Relaxed point defects in Sr3AlFO4 (I4/mcm)

Each is one defect in a periodic cell, named by the atoms that it adds and removes. Nearby atoms may have rearranged, and its site needn't be the most stable one. Unless it was free, the lattice is the bulk crystal's, which may come from another functional.

Al in place of one O atom (Al9F8O31Sr24, charge -2, atomic moments summing to 0.4 μB), loosely relaxed in r2SCAN+rVV10:
72
Lattice="-6.7211 -6.7211 0 6.7211 -6.7211 0 0 0 11.1299" pbc="T T T"
Sr -2.298 -7.917 0.04
Sr -4.56 -5.662 0.022
Sr 2.237 -5.591 0.012
Sr -1.185 -11.274 0.086
Sr -1.15 -4.498 0.056
Sr 1.091 -2.262 0.066
F 3.271 -3.382 0.28
F -0.042 -0.105 0.251
O 4.31 -5.797 1.623
O 0.847 -4.394 1.641
O -1.057 -2.493 1.63
O 1.009 -11.023 1.66
O -0.925 -9.079 1.668
O -4.328 -7.673 1.677
O 2.389 -7.707 1.66
O -2.414 -5.749 1.655
Sr -0.016 -6.742 2.736
Al 3.379 -6.719 2.75
Sr -0.012 -13.396 2.826
Sr -3.301 -10.081 2.84
Al 0.039 -10.058 2.774
Al -3.361 -6.71 2.79
Sr -3.38 -3.381 2.763
Al -0.044 -3.381 2.781
O 4.418 -7.623 3.85
O 2.471 -5.666 3.836
O -0.943 -11.032 3.852
O 1.004 -9.117 3.882
O -2.383 -7.662 3.903
O -4.294 -5.741 3.921
O -0.973 -4.312 3.929
O 0.95 -2.395 3.863
F 0.014 -6.625 5.221
Sr 2.331 -7.751 5.331
F -3.249 -3.369 5.283
F -3.324 -10.008 5.424
F -6.643 -6.682 5.433
Sr -4.466 -7.829 5.536
Sr -2.207 -5.601 5.526
Sr 1.174 -4.471 5.533
Sr -1.11 -2.181 5.549
Sr 1.203 -11.147 5.633
Sr -1.046 -8.883 5.637
Sr 4.552 -5.525 5.555
O 4.603 -7.423 7.143
O -0.906 -10.986 7.174
O -2.452 -7.717 7.222
O -4.287 -5.789 7.238
O 2.626 -5.471 7.151
O -0.897 -4.313 7.244
O 0.982 -2.371 7.154
Al 1.49 -8.639 7.784
Al 3.302 -6.76 8.22
Sr 6.621 -6.674 8.348
Sr 3.412 -3.446 8.34
Al 0.086 -3.285 8.342
Al -3.434 -6.831 8.37
Sr -3.038 -3.667 8.443
Sr -0.175 -6.412 8.532
Al -0.104 -10.186 8.559
O -4.392 -7.76 9.516
O -2.467 -5.877 9.533
O 4.303 -5.818 9.474
O 0.996 -4.258 9.5
O -0.94 -2.399 9.473
O 0.626 -11.417 9.649
O 2.337 -7.492 9.621
O -1.323 -9.445 9.658
F -3.395 -3.413 11.017
Sr 1.087 -8.987 11.057
Sr 4.44 -7.847 11.09
F -0.067 -6.737 11.116

Al in place of one Sr atom (Al9F8O32Sr23, charge +1), loosely relaxed in r2SCAN+rVV10:
72
Lattice="-6.7211 -6.7211 0 6.7211 -6.7211 0 0 0 11.1299" pbc="T T T"
Sr -1.107 -11.068 0.001
Al 1.837 -9.11 -0.001
Sr -2.204 -7.868 -0.001
Sr 2.207 -5.654 0
Sr -4.438 -5.554 0.001
F 3.309 -3.386 0.002
F -3.256 -3.278 0.001
Sr 1.152 -2.218 -0.001
O 1.192 -10.349 1.332
O 2.459 -7.892 1.404
O -4.369 -7.629 1.643
O 4.26 -5.81 1.625
O -2.418 -5.731 1.639
O 0.955 -4.369 1.653
O -0.89 -2.376 1.661
O -1.231 -9.213 1.752
Al 0.048 -9.958 2.698
Al 3.309 -6.839 2.701
Sr 3.366 -3.438 2.731
Al -3.386 -6.7 2.772
Sr -0.082 -6.702 2.786
Sr -3.28 -3.375 2.804
Al 0.033 -3.384 2.785
Sr -0.02 -0.107 2.849
O -0.734 -11.167 3.793
O 2.338 -5.887 3.84
O -4.379 -5.688 3.833
O 0.884 -8.976 3.894
O 4.295 -7.755 3.861
O -0.965 -4.32 3.91
O 0.987 -2.433 3.93
O -2.434 -7.609 3.953
Sr 1.122 -11.183 5.565
F 3.337 -10.073 5.567
Sr -1.12 -8.916 5.565
Sr -4.469 -7.875 5.567
Sr 2.215 -7.835 5.564
F -0.04 -6.684 5.564
Sr -2.265 -5.581 5.565
Sr 4.552 -5.624 5.567
Sr 1.157 -4.53 5.564
F 3.432 -3.437 5.564
Sr -1.13 -2.287 5.568
F 0.002 -0.062 5.562
O 0.883 -8.975 7.236
O -2.431 -7.607 7.175
O -0.963 -4.323 7.22
O 0.986 -2.433 7.199
O -0.731 -11.169 7.339
O 4.293 -7.753 7.269
O 2.336 -5.887 7.291
O -4.381 -5.686 7.299
Sr -0.083 -6.705 8.345
Sr -3.276 -3.372 8.325
Al 0.032 -3.382 8.344
Sr -0.02 -0.112 8.279
Al 0.047 -9.956 8.433
Al 3.309 -6.837 8.431
Al -3.386 -6.701 8.356
Sr 3.364 -3.435 8.394
O -1.234 -9.216 9.378
O -4.366 -7.631 9.486
O 4.259 -5.807 9.505
O -2.421 -5.729 9.49
O 0.957 -4.367 9.475
O -0.892 -2.378 9.47
O 2.459 -7.892 9.726
O 1.192 -10.346 9.8
F 0.069 -13.264 11.125
Sr 4.66 -7.76 11.129
F 0.007 -6.806 11.127
Sr -1.063 -4.51 11.129

F in place of one O atom (Al16F17O63Sr48, charge +1), relaxed in r2SCAN+rVV10:
144
Lattice="-13.4421 0 0 0 -13.4421 0 -6.7211 -6.7211 11.1299" pbc="T T T"
F -13.44 -13.439 0.005
Sr -11.203 -12.31 0.003
Sr -4.484 -12.314 0.004
Sr -7.847 -11.187 0.015
Sr -1.12 -11.2 0.003
F -3.359 -10.078 0.003
Sr -5.594 -8.95 0.009
Sr -8.953 -7.834 0
Sr -2.23 -7.841 0.002
F -6.715 -6.71 0.003
Sr -4.475 -5.597 0.01
Sr -7.848 -4.486 0.044
Sr -1.107 -4.485 0.015
F -10.072 -3.353 0
Sr -12.313 -2.233 0.009
Sr -5.589 -2.227 0.002
Sr -8.959 -1.113 0.009
Sr -2.234 -1.122 0.004
O -4.318 -14.398 1.643
O -5.753 -4.314 1.65
O -7.677 -2.39 1.649
O -11.04 -14.401 1.656
O -9.115 -12.474 1.652
O -2.395 -12.476 1.65
O -12.462 -11.024 1.664
O -5.763 -11.037 1.657
O -14.388 -9.1 1.663
O -7.687 -9.107 1.656
O -11.05 -7.688 1.66
O -4.32 -7.678 1.656
O -9.122 -5.759 1.659
O -2.393 -5.754 1.652
O -12.47 -4.326 1.655
O -14.4 -2.402 1.657
Sr -13.448 -13.452 2.772
Al -10.072 -13.441 2.782
Sr -6.717 -13.439 2.789
Al -3.358 -13.438 2.78
Al -13.433 -10.07 2.791
Sr -10.068 -10.082 2.76
Al -6.726 -10.072 2.787
Sr -3.372 -10.087 2.772
Sr -13.443 -6.706 2.758
Al -10.085 -6.723 2.782
Sr -6.709 -6.716 2.791
Al -3.359 -6.711 2.782
Al -13.434 -3.365 2.787
Sr -3.36 -3.356 2.789
Sr -10.08 -3.347 2.791
Al -6.712 -3.349 2.783
O -9.111 -14.401 3.914
O -2.394 -14.4 3.91
O -11.031 -12.476 3.912
O -4.319 -12.474 3.91
O -14.403 -11.041 3.909
O -7.702 -11.023 3.918
O -5.759 -9.113 3.914
O -9.137 -7.691 3.923
O -2.394 -7.669 3.913
O -11.055 -5.776 3.923
O -4.32 -5.749 3.914
O -14.384 -4.341 3.919
O -7.677 -4.314 3.909
O -12.474 -2.398 3.914
O -5.75 -2.388 3.913
O -12.489 -9.124 3.97
Sr -12.307 -11.25 5.518
Sr -14.612 -8.945 5.519
Sr -11.163 -7.801 5.522
F -16.794 -16.796 5.569
Sr -14.562 -15.674 5.558
Sr -7.835 -15.671 5.567
Sr -11.194 -14.571 5.561
Sr -4.478 -14.558 5.567
F -13.437 -13.444 5.558
F -6.716 -13.432 5.569
Sr -15.678 -12.316 5.555
Sr -8.954 -12.315 5.567
Sr -5.594 -11.201 5.559
F -3.363 -10.075 5.559
Sr -7.841 -8.955 5.567
Sr -4.491 -7.832 5.561
F -6.721 -6.714 5.563
Sr -15.677 -5.592 5.568
Sr -8.939 -5.577 5.566
Sr -12.317 -4.479 5.568
Sr -5.591 -4.473 5.567
F -10.076 -3.359 5.564
F -10.122 -10.063 5.66
F -13.424 -6.761 5.671
O -14.338 -10.977 7.145
O -14.397 -17.76 7.227
O -7.68 -17.761 7.226
O -12.478 -15.826 7.22
O -5.751 -15.832 7.226
O -15.822 -14.386 7.214
O -9.115 -14.4 7.217
O -17.748 -12.46 7.214
O -11.044 -12.476 7.218
O -7.68 -11.034 7.227
O -5.746 -9.116 7.22
O -15.84 -7.682 7.218
O -9.119 -7.681 7.207
O -17.762 -5.753 7.217
O -11.042 -5.756 7.208
F -12.481 -9.129 7.278
Sr -16.805 -16.787 8.346
Sr -10.069 -16.795 8.348
Sr -13.419 -13.49 8.347
Al -16.782 -13.419 8.345
Al -10.078 -13.44 8.347
Sr -6.708 -13.443 8.347
Sr -16.851 -10.056 8.347
Al -16.804 -6.715 8.348
Al -10.087 -6.726 8.339
Sr -6.716 -6.709 8.349
Al -13.44 -16.782 8.35
Al -6.716 -16.797 8.352
Al -13.501 -10.142 8.412
Sr -9.944 -10.13 8.394
Al -6.702 -10.078 8.35
Sr -13.494 -6.582 8.393
O -11.078 -7.717 9.416
O -12.495 -17.768 9.477
O -5.755 -17.761 9.483
O -14.392 -15.817 9.481
O -7.681 -15.835 9.481
O -17.74 -14.378 9.484
O -11.04 -14.399 9.481
O -9.118 -12.464 9.474
O -15.803 -12.441 9.452
O -12.459 -11.036 9.467
O -5.737 -11.031 9.48
O -14.395 -9.097 9.464
O -7.688 -9.132 9.477
O -17.761 -7.678 9.482
O -15.826 -5.756 9.474
O -9.136 -5.775 9.489
F -13.443 -20.151 11.121
F -16.798 -16.793 11.122
Sr -19.034 -15.672 11.125
F -20.155 -13.436 11.123
Sr -17.917 -12.312 11.129
F -10.071 -10.08 11.121

One F vacancy (Al16F15O64Sr48, charge +1), relaxed in r2SCAN+rVV10:
143
Lattice="-13.4421 0 0 0 -13.4421 0 -6.7211 -6.7211 11.1299" pbc="T T T"
Sr -11.148 -12.28 0.001
Sr -4.488 -12.321 0.001
Sr -7.833 -11.2 0.001
Sr -1.161 -11.147 0.001
F -10.089 -10.074 0
F -3.368 -10.089 0.002
Sr -12.321 -8.954 0.001
Sr -5.598 -8.954 0.001
Sr -8.954 -7.845 0.001
Sr -2.242 -7.833 0.001
F -6.721 -6.721 0
F 0 -6.721 0.001
Sr -11.2 -5.609 0.001
Sr -4.489 -5.597 0.001
Sr -7.845 -4.488 0.001
Sr -1.122 -4.487 0.001
F -10.075 -3.353 0
F -3.354 -3.367 0.001
Sr -12.281 -2.294 0.001
Sr -5.609 -2.241 0.001
Sr -2.295 -1.161 0.001
Sr -8.955 -1.12 0.001
F -6.721 0 0.001
O -11.138 -14.312 1.619
O -2.303 -12.573 1.619
O -12.573 -11.137 1.618
O -5.751 -11.048 1.65
O -11.048 -7.692 1.65
O -2.394 -5.751 1.65
O -7.692 -2.394 1.65
O -14.312 -2.304 1.619
O -4.317 -14.406 1.652
O -9.127 -12.477 1.651
O -14.408 -9.125 1.651
O -7.683 -9.125 1.652
O -4.317 -7.682 1.653
O -9.126 -5.759 1.652
O -12.478 -4.316 1.651
O -5.76 -4.316 1.653
Al -3.33 -13.457 2.777
Al -10.113 -13.426 2.777
Sr -6.721 -13.441 2.777
Al -13.458 -10.111 2.777
Sr -10.058 -10.068 2.806
Al -6.715 -10.086 2.779
Sr -3.375 -10.057 2.806
Sr -13.442 -6.72 2.777
Al -10.086 -6.727 2.779
Sr -6.721 -6.72 2.777
Al -3.356 -6.715 2.78
Sr -10.069 -3.384 2.806
Al -6.728 -3.355 2.779
Sr -3.385 -3.374 2.807
Al -13.428 -3.33 2.777
Sr -13.443 -13.442 2.914
O -9.157 -14.421 3.891
O -2.394 -14.422 3.926
O -11.049 -12.462 3.926
O -4.285 -12.462 3.891
O -14.422 -11.048 3.926
O -7.676 -11.049 3.914
O -12.463 -9.156 3.891
O -5.745 -9.127 3.906
O -9.127 -7.697 3.907
O -2.393 -7.675 3.914
O -11.049 -5.766 3.913
O -4.315 -5.745 3.907
O -14.422 -4.285 3.891
O -7.698 -4.314 3.907
O -12.463 -2.394 3.925
O -5.766 -2.392 3.913
Sr -14.562 -15.688 5.58
Sr -7.85 -15.678 5.563
Sr -11.197 -14.561 5.58
Sr -4.485 -14.57 5.568
F -13.443 -13.442 5.577
F -6.721 -13.442 5.566
Sr -15.688 -12.322 5.58
Sr -8.958 -12.314 5.568
Sr -12.324 -11.196 5.58
Sr -5.593 -11.205 5.563
F -10.082 -10.081 5.566
F -3.361 -10.081 5.565
Sr -14.571 -8.957 5.568
Sr -7.84 -8.966 5.551
Sr -11.206 -7.849 5.563
Sr -4.476 -7.84 5.551
F -13.442 -6.721 5.566
F -6.721 -6.721 5.553
Sr -15.679 -5.593 5.563
Sr -8.966 -5.602 5.551
Sr -12.314 -4.485 5.568
Sr -5.603 -4.475 5.552
F -10.082 -3.36 5.565
F -3.361 -3.36 5.565
O -14.397 -17.77 7.218
O -7.701 -17.769 7.206
O -5.742 -15.877 7.24
O -12.466 -15.849 7.224
O -15.849 -14.418 7.224
O -9.115 -14.397 7.218
O -17.771 -12.487 7.217
O -11.036 -12.466 7.224
O -14.418 -11.035 7.225
O -7.701 -11.006 7.241
O -12.488 -9.114 7.218
O -5.741 -9.115 7.206
O -15.879 -7.7 7.24
O -9.115 -7.701 7.206
O -17.77 -5.741 7.205
O -11.007 -5.742 7.24
Sr -6.721 -6.721 8.216
Sr -16.778 -16.788 8.325
Sr -10.095 -16.778 8.325
Sr -16.789 -10.105 8.325
Sr -10.106 -10.095 8.325
Al -13.436 -16.807 8.352
Al -6.735 -16.833 8.354
Al -16.808 -13.448 8.351
Sr -13.443 -13.442 8.354
Al -10.078 -13.435 8.352
Sr -6.722 -13.442 8.355
Al -13.448 -10.077 8.352
Al -6.706 -10.051 8.355
Al -16.834 -6.706 8.354
Sr -13.443 -6.721 8.355
Al -10.051 -6.736 8.354
O -5.852 -17.859 9.512
O -12.472 -17.769 9.481
O -14.404 -15.846 9.478
O -7.686 -15.847 9.48
O -17.769 -14.412 9.481
O -11.038 -14.404 9.479
O -15.847 -12.48 9.478
O -9.116 -12.471 9.481
O -12.48 -11.037 9.479
O -5.756 -11.037 9.481
O -14.413 -9.115 9.481
O -7.59 -9.025 9.513
O -11.037 -7.686 9.48
O -17.861 -7.589 9.512
O -9.026 -5.851 9.512
O -15.847 -5.756 9.48

O in place of one F atom (Al16F15O65Sr48, charge -1), relaxed in r2SCAN+rVV10:
144
Lattice="-13.4421 0 0 0 -13.4421 0 -6.7211 -6.7211 11.1299" pbc="T T T"
Sr -11.263 -12.345 0
Sr -4.482 -12.314 0
Sr -1.097 -11.263 0
Sr -7.852 -11.208 0
F -10.072 -10.081 0
F -3.361 -10.073 0.001
Sr -12.314 -8.96 0
Sr -5.599 -8.962 0.001
Sr -2.234 -7.853 0.001
Sr -8.962 -7.843 0.001
F -6.721 -6.721 0
F 0 -6.721 0
Sr -11.208 -5.589 0
Sr -4.48 -5.599 0.001
Sr -7.843 -4.48 0.001
Sr -1.128 -4.482 0.001
F -10.081 -3.37 0.002
F -3.37 -3.361 0.002
Sr -12.345 -2.179 0.001
Sr -5.589 -2.234 0.001
Sr -8.96 -1.128 0.001
Sr -2.179 -1.097 0.001
F -6.721 0 0
O 0 0 -0.001
O -4.338 -14.395 1.656
O -9.103 -12.488 1.656
O -2.462 -12.419 1.676
O -12.421 -10.98 1.676
O -5.764 -11.041 1.658
O -14.396 -9.104 1.656
O -7.683 -9.114 1.654
O -11.041 -7.678 1.658
O -4.329 -7.683 1.654
O -9.113 -5.759 1.654
O -2.401 -5.764 1.657
O -12.489 -4.338 1.656
O -5.76 -4.33 1.655
O -1.022 -2.462 1.677
O -7.679 -2.402 1.658
O -10.981 -1.021 1.677
Sr -13.44 -13.442 2.629
Al -10.059 -13.451 2.787
Sr -6.72 -13.442 2.782
Al -3.382 -13.432 2.787
Al -13.433 -10.06 2.787
Sr -10.089 -10.094 2.767
Al -6.726 -10.078 2.788
Sr -3.349 -10.089 2.767
Sr -13.442 -6.721 2.782
Al -10.077 -6.717 2.788
Sr -6.72 -6.721 2.794
Al -3.364 -6.725 2.788
Al -13.451 -3.382 2.787
Sr -10.094 -3.354 2.767
Al -6.717 -3.365 2.788
Sr -3.354 -3.348 2.767
O -9.098 -14.396 3.931
O -2.411 -14.398 3.908
O -11.031 -12.485 3.907
O -4.344 -12.486 3.93
O -14.399 -11.031 3.908
O -7.686 -11.04 3.918
O -12.487 -9.098 3.93
O -5.761 -9.118 3.919
O -9.117 -7.68 3.92
O -2.401 -7.685 3.918
O -11.04 -5.756 3.918
O -4.324 -5.761 3.92
O -14.396 -4.344 3.931
O -7.68 -4.325 3.92
O -12.485 -2.411 3.907
O -5.756 -2.402 3.918
F -6.721 -6.721 5.535
Sr -14.567 -15.671 5.555
Sr -7.842 -15.68 5.568
Sr -11.213 -14.566 5.555
Sr -4.484 -14.563 5.563
F -13.442 -13.442 5.596
F -6.721 -13.442 5.565
Sr -15.671 -12.318 5.555
Sr -8.959 -12.321 5.563
Sr -12.318 -11.214 5.555
Sr -5.601 -11.204 5.568
F -10.081 -10.082 5.566
F -3.361 -10.081 5.565
Sr -14.563 -8.959 5.563
Sr -7.845 -8.949 5.576
Sr -11.204 -7.842 5.568
Sr -4.493 -7.845 5.576
F -13.442 -6.721 5.565
Sr -15.68 -5.601 5.568
Sr -8.949 -5.597 5.576
Sr -12.322 -4.483 5.563
Sr -5.597 -4.493 5.576
F -10.082 -3.361 5.565
F -3.361 -3.361 5.566
O -14.406 -17.762 7.213
O -7.677 -17.753 7.224
O -12.483 -15.838 7.211
O -5.767 -15.819 7.2
O -15.839 -14.402 7.212
O -9.123 -14.407 7.213
O -17.762 -12.478 7.213
O -11.046 -12.483 7.212
O -7.676 -11.065 7.201
O -14.402 -11.046 7.212
O -12.478 -9.123 7.213
O -5.765 -9.131 7.224
O -15.819 -7.676 7.2
O -9.132 -7.678 7.224
O -17.753 -5.766 7.224
O -11.066 -5.767 7.2
Al -13.446 -16.799 8.343
Al -6.712 -16.781 8.344
Al -16.799 -13.438 8.343
Sr -13.443 -13.443 8.338
Al -10.086 -13.446 8.344
Sr -6.722 -13.442 8.349
Al -13.438 -10.086 8.343
Al -6.73 -10.104 8.344
Al -16.781 -6.731 8.344
Sr -13.443 -6.722 8.349
Al -10.104 -6.712 8.344
Sr -16.809 -16.815 8.364
Sr -10.069 -16.809 8.365
Sr -16.814 -10.075 8.364
Sr -10.074 -10.069 8.365
Sr -6.722 -6.721 8.5
O -9.184 -19.141 9.454
O -12.484 -17.761 9.474
O -19.14 -17.7 9.454
O -14.403 -15.834 9.477
O -7.675 -15.825 9.475
O -17.761 -14.4 9.474
O -11.05 -14.404 9.477
O -15.835 -12.48 9.477
O -9.123 -12.485 9.474
O -5.767 -11.059 9.475
O -12.48 -11.05 9.477
O -7.743 -9.184 9.455
O -14.399 -9.122 9.474
O -17.7 -7.745 9.455
O -11.06 -7.675 9.475
O -15.825 -5.768 9.475
